Relaxed structures from a DFT study of SiMe3(NEt2) adsorbed on hydroxylated monoclinic ZrO2(-111), with 4.5 bridging OH per nm²

They can include metastable forms and reference structures, such as a clean host or a free molecule. Learned potentials proposed many of the starting structures, and made any amorphous part.

A slab (C7H31NO78SiZr36), relaxed in r2SCAN+rVV10 with the first 45 atoms held:
154
Lattice="11.9703 0 0 -4.9808 11.1149 0 0 0 31" pbc="T T F"
H 0.136 2.003 5.001
H 6.455 5.707 5.001
H 0.808 9.414 5
H 7.439 2.711 5.131
H 1.79 6.416 5.131
H -3.862 10.115 5.135
O -0.314 2.757 5.399
O 6.005 6.461 5.4
O 0.357 10.167 5.4
O 7.946 3.331 5.665
O 2.297 7.037 5.664
O -3.355 10.739 5.665
O 10.665 0.424 6.316
O 5.014 4.129 6.315
O -0.636 7.834 6.316
O 4.149 0.677 6.63
O 8.146 0.699 6.563
Zr 9.684 2.355 6.648
O -1.501 4.382 6.631
O 2.496 4.404 6.561
Zr 4.033 6.059 6.648
O -3.155 8.109 6.562
O 4.819 8.087 6.63
Zr -1.617 9.764 6.647
Zr 3.741 2.632 7.046
Zr -1.91 6.337 7.046
Zr 4.411 10.042 7.046
Zr 6.226 0.108 7.101
Zr 0.575 3.813 7.1
Zr 6.894 7.518 7.101
O 1.75 2.014 7.175
O 8.07 5.719 7.178
O 2.42 9.424 7.178
Zr 0.501 0.4 7.405
Zr 6.821 4.106 7.405
Zr 1.17 7.811 7.405
O 5.89 2.14 7.743
O 0.24 5.845 7.743
O 6.559 9.55 7.743
O -0.659 2.231 8.026
O 5.661 5.936 8.027
O 0.011 9.641 8.027
O 8.57 3.07 8.241
O 2.919 6.775 8.241
O -2.731 10.48 8.24
O 3.797 3.014 8.988
O -1.853 6.72 8.986
O 4.468 10.425 8.988
O 6.685 0.196 9.317
O 1.035 3.901 9.316
O 7.354 7.605 9.316
O 0.241 0.316 9.546
O 6.562 4.021 9.546
O 0.911 7.725 9.546
Zr 5.561 2.031 9.844
Zr -0.088 5.736 9.843
Zr 6.23 9.44 9.845
O 4.244 0.465 10.01
O -1.405 4.169 10.008
O 4.915 7.873 10.009
Zr -0.282 2.341 10.168
Zr 6.036 6.045 10.171
Zr 0.385 9.75 10.168
Zr 8.62 3.557 10.263
Zr 2.969 7.261 10.261
Zr -2.684 10.971 10.266
O 9.745 1.726 10.426
O 4.093 5.431 10.422
O -1.56 9.137 10.421
Zr 8.424 0.16 10.584
Zr 2.775 3.863 10.586
Zr -2.877 7.57 10.582
O 1.77 1.879 10.889
O 8.098 5.58 10.885
O 2.447 9.286 10.883
O 7.303 1.995 11.109
O 1.651 5.701 11.111
O -4.001 9.402 11.111
O 4.541 2.879 11.442
O -1.113 6.589 11.435
O 5.207 10.287 11.442
O -0.228 2.855 12.197
O 6.1 6.551 12.195
O 0.447 10.251 12.192
O 9 3.661 12.4
O 3.345 7.367 12.396
O -2.309 11.066 12.396
O 8.098 0.052 12.688
O 2.456 3.76 12.687
O -3.205 7.46 12.69
Zr 1.521 1.794 13.043
Zr 7.851 5.484 13.023
Zr 2.2 9.194 13.021
O 0.269 0.166 13.245
O 6.584 3.889 13.238
Zr 7.763 2.088 13.327
Zr 2.114 5.791 13.327
O 0.941 7.599 13.258
Zr -3.535 9.495 13.324
Zr 4.601 3.264 13.38
Zr -1.05 6.969 13.372
Zr 5.271 10.673 13.38
O 9.827 1.513 13.831
Zr -1.334 3.546 13.785
O 0.184 5.227 13.845
O 4.196 5.228 13.793
Zr 4.972 7.245 13.783
O -1.462 8.929 13.802
Zr -0.68 10.949 13.779
O 5.848 1.499 13.879
O 6.518 8.902 13.887
O 3.331 1.749 14.101
O -2.326 5.472 14.126
O 3.997 9.174 14.118
O 0.402 2.591 14.691
O 6.715 6.266 14.77
O 1.069 9.982 14.766
O 8.596 3.147 15.037
O 2.999 6.843 15.038
O -2.641 10.552 15.042
H 1.577 10.643 15.249
H 7.229 6.924 15.252
H 1.899 0.204 15.422
H 8.126 3.903 15.406
H 2.539 7.6 15.418
H 0.563 2.652 15.676
H 2.858 3.629 15.814
H -0.212 0.504 16.038
H 0.639 5.742 16.457
H 10.382 2.487 16.706
C 3.125 3.637 16.873
H -1.087 4.154 16.874
H 3.856 4.435 17.026
C 11.715 0.349 17.12
H 3.602 2.68 17.099
H 7.104 10.462 17.339
H 10.667 0.396 17.424
N 0.374 2.768 17.396
C -1.037 3.172 17.358
C 0.924 5.653 17.509
H 1.655 1.157 17.684
H 1.709 6.39 17.692
C 0.596 1.384 17.851
Si 1.59 3.953 17.884
H 0.063 5.918 18.127
H 9.188 3.526 18.575
C 10.235 3.247 18.709
H 0.43 1.285 18.934
H 10.257 2.283 19.222
H -1.264 3.986 19.361
C 2.002 3.79 19.703
H 2.395 2.798 19.939
H 2.768 4.518 19.986
H 1.13 3.962 20.338

A slab (C7H31NO78SiZr36), relaxed in r2SCAN+rVV10 with the first 45 atoms held:
154
Lattice="11.9703 0 0 -4.9808 11.1149 0 0 0 31" pbc="T T F"
H 0.136 2.003 5.001
H 6.455 5.707 5.001
H 0.808 9.414 5
H 7.439 2.711 5.131
H 1.79 6.416 5.131
H -3.862 10.115 5.135
O -0.314 2.757 5.399
O 6.005 6.461 5.4
O 0.357 10.167 5.4
O 7.946 3.331 5.665
O 2.297 7.037 5.664
O -3.355 10.739 5.665
O 10.665 0.424 6.316
O 5.014 4.129 6.315
O -0.636 7.834 6.316
O 4.149 0.677 6.63
O 8.146 0.699 6.563
Zr 9.684 2.355 6.648
O -1.501 4.382 6.631
O 2.496 4.404 6.561
Zr 4.033 6.059 6.648
O -3.155 8.109 6.562
O 4.819 8.087 6.63
Zr -1.617 9.764 6.647
Zr 3.741 2.632 7.046
Zr -1.91 6.337 7.046
Zr 4.411 10.042 7.046
Zr 6.226 0.108 7.101
Zr 0.575 3.813 7.1
Zr 6.894 7.518 7.101
O 1.75 2.014 7.175
O 8.07 5.719 7.178
O 2.42 9.424 7.178
Zr 0.501 0.4 7.405
Zr 6.821 4.106 7.405
Zr 1.17 7.811 7.405
O 5.89 2.14 7.743
O 0.24 5.845 7.743
O 6.559 9.55 7.743
O -0.659 2.231 8.026
O 5.661 5.936 8.027
O 0.011 9.641 8.027
O 8.57 3.07 8.241
O 2.919 6.775 8.241
O -2.731 10.48 8.24
O 3.797 3.013 8.986
O -1.853 6.721 8.986
O 4.466 10.423 8.988
O 6.685 0.196 9.318
O 1.034 3.898 9.315
O 7.354 7.605 9.316
O 0.242 0.315 9.545
O 6.561 4.02 9.545
O 0.91 7.727 9.546
Zr 5.564 2.03 9.843
Zr -0.09 5.735 9.842
Zr 6.231 9.44 9.843
O 4.248 0.462 10.014
O -1.404 4.167 10.009
O 4.914 7.875 10.009
Zr -0.283 2.339 10.17
Zr 6.034 6.045 10.167
Zr 0.387 9.751 10.176
Zr 8.62 3.555 10.262
Zr 2.966 7.268 10.266
Zr -2.68 10.966 10.265
O 9.743 1.725 10.421
O 4.091 5.433 10.422
O -1.556 9.135 10.428
Zr 8.423 0.157 10.585
Zr 2.774 3.865 10.579
Zr -2.877 7.569 10.583
O 1.778 1.874 10.884
O 8.096 5.579 10.883
O 2.438 9.29 10.892
O 7.302 1.995 11.112
O 1.651 5.697 11.105
O -3.998 9.406 11.108
O 4.538 2.885 11.431
O -1.117 6.58 11.437
O 5.21 10.289 11.438
O -0.224 2.838 12.196
O 6.098 6.548 12.193
O 0.442 10.257 12.215
O 9 3.657 12.395
O 3.348 7.368 12.396
O -2.3 11.07 12.403
O 8.107 0.054 12.687
O 2.446 3.753 12.685
O -3.206 7.461 12.685
Zr 1.532 1.777 13.023
Zr 7.852 5.487 13.02
Zr 2.189 9.201 13.048
O 0.265 0.182 13.243
O 0.936 7.575 13.22
Zr 7.766 2.085 13.329
O 6.593 3.891 13.25
Zr 2.111 5.787 13.316
Zr -3.536 9.496 13.325
Zr 4.602 3.263 13.367
Zr -1.049 6.971 13.374
Zr 5.27 10.675 13.375
O 5.839 1.516 13.841
O 9.84 1.517 13.821
Zr -1.346 3.544 13.785
O 4.194 5.223 13.792
Zr 4.972 7.24 13.777
O -1.475 8.922 13.816
Zr -0.667 10.952 13.808
O 0.195 5.197 13.877
O 6.511 8.907 13.872
O 3.326 1.767 14.12
O -2.321 5.473 14.112
O 3.997 9.171 14.116
O 1.062 9.957 14.733
O 0.397 2.564 14.77
O 6.718 6.271 14.765
O 8.653 3.169 15.031
O 2.978 6.825 15.024
O -2.69 10.548 15.036
H 0.912 3.214 15.261
H 7.221 6.925 15.262
H 1.829 0.187 15.421
H 8.208 3.938 15.405
H 2.513 7.561 15.436
H 1.382 10.168 15.642
H 3.545 11.079 16.107
H 5.152 1.297 16.251
H 7.375 1.271 16.269
H 4.181 8.862 16.366
H -0.774 10.939 16.619
H 0.847 7.925 16.677
C 7.915 0.506 16.837
C 4.721 0.689 17.05
H 9.477 1.894 17.326
C 4.116 8.686 17.442
N 1.95 10.681 17.389
H 3.959 1.293 17.548
H 4.298 7.623 17.618
C 1.115 7.918 17.738
C 8.826 1.19 17.848
H 4.918 9.249 17.926
C 5.789 0.234 18.034
H 1.426 6.905 18.004
Si 2.452 9.171 18.132
H 0.201 8.139 18.296
H 9.449 0.464 18.374
H 6.14 1.09 18.625
H 8.256 1.749 18.593
H 0.353 10.659 18.751
C 2.6 9.304 19.996
H 3.343 10.051 20.283
H 2.918 8.345 20.415
H 1.656 9.569 20.476

A slab (C7H31NO78SiZr36), relaxed in r2SCAN+rVV10 with the first 45 atoms held:
154
Lattice="11.9703 0 0 -4.9808 11.1149 0 0 0 31" pbc="T T F"
H 0.136 2.003 5.001
H 6.455 5.707 5.001
H 0.808 9.414 5
H 7.439 2.711 5.131
H 1.79 6.416 5.131
H -3.862 10.115 5.135
O -0.314 2.757 5.399
O 6.005 6.461 5.4
O 0.357 10.167 5.4
O 7.946 3.331 5.665
O 2.297 7.037 5.664
O -3.355 10.739 5.665
O 10.665 0.424 6.316
O 5.014 4.129 6.315
O -0.636 7.834 6.316
O 4.149 0.677 6.63
O 8.146 0.699 6.563
Zr 9.684 2.355 6.648
O -1.501 4.382 6.631
O 2.496 4.404 6.561
Zr 4.033 6.059 6.648
O -3.155 8.109 6.562
O 4.819 8.087 6.63
Zr -1.617 9.764 6.647
Zr 3.741 2.632 7.046
Zr -1.91 6.337 7.046
Zr 4.411 10.042 7.046
Zr 6.226 0.108 7.101
Zr 0.575 3.813 7.1
Zr 6.894 7.518 7.101
O 1.75 2.014 7.175
O 8.07 5.719 7.178
O 2.42 9.424 7.178
Zr 0.501 0.4 7.405
Zr 6.821 4.106 7.405
Zr 1.17 7.811 7.405
O 5.89 2.14 7.743
O 0.24 5.845 7.743
O 6.559 9.55 7.743
O -0.659 2.231 8.026
O 5.661 5.936 8.027
O 0.011 9.641 8.027
O 8.57 3.07 8.241
O 2.919 6.775 8.241
O -2.731 10.48 8.24
O 3.79 3.011 8.978
O -1.863 6.695 8.999
O 4.474 10.425 8.989
O 6.679 0.18 9.303
O 1.022 3.908 9.313
O 7.361 7.595 9.333
O 0.241 0.309 9.546
O 6.569 4.027 9.541
O 0.91 7.722 9.544
Zr 5.561 2.027 9.837
Zr -0.098 5.737 9.85
Zr 6.232 9.442 9.858
O 4.249 0.466 10.045
O 4.924 7.881 10.027
O -1.407 4.164 10.06
Zr -0.276 2.337 10.158
Zr 6.043 6.04 10.172
Zr 0.388 9.739 10.164
Zr 8.613 3.537 10.293
Zr 2.971 7.271 10.254
Zr -2.68 10.953 10.252
O 9.752 1.726 10.44
O 4.083 5.453 10.394
O -1.573 9.124 10.392
Zr 8.423 0.16 10.57
Zr 2.777 3.882 10.566
Zr -2.873 7.553 10.613
O 1.788 1.875 10.854
O 8.1 5.547 10.925
O 2.459 9.289 10.879
O 7.289 1.983 11.071
O 1.653 5.711 11.115
O -3.998 9.393 11.128
O 4.572 2.985 11.396
O -1.095 6.604 11.46
O 5.222 10.32 11.455
O -0.203 2.829 12.196
O 6.084 6.483 12.204
O 0.422 10.13 12.18
O 3.341 7.373 12.396
O -2.32 11.064 12.389
O 8.901 3.605 12.508
O 8.12 0.052 12.669
O 2.455 3.744 12.661
O -3.229 7.421 12.722
Zr 1.559 1.758 12.998
Zr 2.176 9.189 13.027
Zr 7.825 5.449 13.065
O 0.248 0.184 13.272
Zr 4.565 3.238 13.349
Zr 2.155 5.796 13.316
O 0.948 7.577 13.344
Zr -3.563 9.477 13.334
Zr 7.692 1.99 13.392
Zr -1.055 6.951 13.412
Zr 5.244 10.725 13.4
O 5.661 1.409 13.475
O 6.595 3.831 13.604
Zr -1.218 3.549 13.797
O 0.231 5.174 13.838
O 4.173 5.218 13.809
Zr 4.975 7.288 13.784
O -1.48 8.905 13.768
O 6.469 8.91 13.802
Zr -0.694 10.938 13.755
O 9.79 1.638 13.945
O -2.313 5.388 14.092
O 3.988 9.214 14.111
O 3.294 1.782 14.159
O 0.507 2.52 14.71
O 1.098 10.086 14.74
O 6.666 6.307 14.792
O 3.067 6.89 15.038
O -2.662 10.533 15.021
H 1.669 10.784 15.116
H 6.353 5.511 15.237
H 1.005 3.074 15.317
H 1.868 0.181 15.402
O 7.521 1.502 15.394
H 2.643 7.672 15.41
H -0.033 7.072 15.703
H 6.646 1.675 15.754
H 8.649 3.384 15.9
H 11.049 0.942 15.965
H -1.806 6.877 16.01
H 1.757 4.621 16.125
H 8.919 5.048 16.386
C -0.804 6.83 16.444
H 9.438 1.263 16.612
N -1.373 3.807 16.604
C 9.117 4.013 16.665
C 10.5 1.243 16.857
C 1.403 4.829 17.137
H -0.753 7.633 17.183
H 0.139 2.554 17.343
Si -0.43 5.186 17.265
C -0.952 2.583 17.355
H 1.942 5.732 17.439
H 10.668 0.498 17.638
H 1.73 4.024 17.797
H 7.363 3.971 17.877
C 8.412 3.684 17.976
H 8.435 2.616 18.195
H 10.728 2.699 18.406
H 8.823 4.223 18.829
C -0.783 5.449 19.091
H -1.764 5.899 19.257
H -0.039 6.15 19.481
H -0.72 4.539 19.691

A slab (C7H31NO78SiZr36), relaxed in r2SCAN+rVV10 with the first 45 atoms held:
154
Lattice="11.9703 0 0 -4.9808 11.1149 0 0 0 31" pbc="T T F"
H 0.136 2.003 5.001
H 6.455 5.707 5.001
H 0.808 9.414 5
H 7.439 2.711 5.131
H 1.79 6.416 5.131
H -3.862 10.115 5.135
O -0.314 2.757 5.399
O 6.005 6.461 5.4
O 0.357 10.167 5.4
O 7.946 3.331 5.665
O 2.297 7.037 5.664
O -3.355 10.739 5.665
O 10.665 0.424 6.316
O 5.014 4.129 6.315
O -0.636 7.834 6.316
O 4.149 0.677 6.63
O 8.146 0.699 6.563
Zr 9.684 2.355 6.648
O -1.501 4.382 6.631
O 2.496 4.404 6.561
Zr 4.033 6.059 6.648
O -3.155 8.109 6.562
O 4.819 8.087 6.63
Zr -1.617 9.764 6.647
Zr 3.741 2.632 7.046
Zr -1.91 6.337 7.046
Zr 4.411 10.042 7.046
Zr 6.226 0.108 7.101
Zr 0.575 3.813 7.1
Zr 6.894 7.518 7.101
O 1.75 2.014 7.175
O 8.07 5.719 7.178
O 2.42 9.424 7.178
Zr 0.501 0.4 7.405
Zr 6.821 4.106 7.405
Zr 1.17 7.811 7.405
O 5.89 2.14 7.743
O 0.24 5.845 7.743
O 6.559 9.55 7.743
O -0.659 2.231 8.026
O 5.661 5.936 8.027
O 0.011 9.641 8.027
O 8.57 3.07 8.241
O 2.919 6.775 8.241
O -2.731 10.48 8.24
O 3.797 3.012 8.991
O -1.853 6.718 8.987
O 4.467 10.424 8.988
O 6.685 0.198 9.319
O 1.037 3.9 9.318
O 7.354 7.605 9.316
O 0.242 0.316 9.546
O 6.562 4.02 9.546
O 0.91 7.724 9.546
Zr 5.561 2.033 9.848
Zr -0.087 5.734 9.844
Zr 6.23 9.44 9.844
O 4.247 0.465 10.013
O -1.404 4.168 10.008
O 4.914 7.874 10.009
Zr -0.282 2.34 10.171
Zr 6.036 6.045 10.168
Zr 0.386 9.75 10.17
Zr 8.621 3.557 10.261
Zr 2.968 7.261 10.262
Zr -2.681 10.967 10.262
O 9.743 1.725 10.42
O 4.091 5.431 10.419
O -1.558 9.135 10.42
Zr 8.424 0.159 10.585
Zr 2.777 3.863 10.591
Zr -2.876 7.57 10.582
O 1.779 1.875 10.886
O 8.096 5.58 10.882
O 2.444 9.285 10.883
O 7.304 1.997 11.115
O 1.652 5.697 11.114
O -3.999 9.404 11.107
O -1.114 6.583 11.439
O 5.206 10.286 11.44
O 4.546 2.887 11.45
O -0.223 2.839 12.193
O 6.093 6.542 12.191
O 0.443 10.246 12.198
O 8.998 3.664 12.393
O 3.345 7.366 12.395
O -2.304 11.067 12.394
O 8.095 0.048 12.688
O 2.447 3.754 12.697
O -3.207 7.461 12.686
Zr 1.528 1.779 13.025
Zr 7.848 5.488 13.019
Zr 2.196 9.191 13.025
O 0.266 0.177 13.241
O 0.939 7.582 13.243
Zr 7.776 2.087 13.324
O 6.597 3.886 13.274
Zr 2.113 5.787 13.329
Zr -3.537 9.497 13.321
Zr 4.605 3.258 13.395
Zr -1.05 6.97 13.376
Zr 5.268 10.671 13.377
O 9.838 1.514 13.789
Zr -1.344 3.547 13.788
O 4.192 5.225 13.799
Zr 4.968 7.25 13.78
O -1.466 8.926 13.797
Zr -0.677 10.95 13.786
O 5.849 1.492 13.857
O 0.192 5.2 13.871
O 6.511 8.905 13.869
O 3.328 1.754 14.11
O -2.326 5.475 14.115
O 3.991 9.173 14.118
O 0.384 2.555 14.755
O 6.72 6.294 14.757
O 1.05 9.944 14.757
O 8.689 3.153 15.031
O 3 6.843 15.037
O -2.668 10.548 15.029
H 7.226 6.968 15.225
H 0.898 3.154 15.309
H 1.855 0.181 15.429
H 8.264 3.924 15.424
H 2.544 7.595 15.433
H 1.554 10.497 15.363
H 6.687 1.089 16.148
H 6.257 3.352 16.067
H 2.847 4.313 16.227
H 5.086 4.634 16.307
H 2.32 2.675 16.683
C 5.712 3.908 16.839
C 2.533 3.677 17.062
H 7.284 5.378 17.124
H -1.176 11.095 17.065
C 6.919 0.972 17.212
H 7.807 1.575 17.407
H 2.192 11.043 17.42
H 1.623 4.109 17.487
N 4.857 2.985 17.574
C 6.715 4.656 17.714
C 4.078 0.206 18.099
C 3.643 3.586 18.106
Si 5.432 1.489 18.225
H 7.418 3.96 18.178
H 3.852 4.586 18.511
H 6.205 5.2 18.512
H 3.166 0.535 18.606
H -0.596 10.383 18.571
H 3.285 2.99 18.952
C 5.925 1.622 20.03
H 6.744 2.331 20.168
H 6.25 0.655 20.423
H 5.089 1.959 20.649
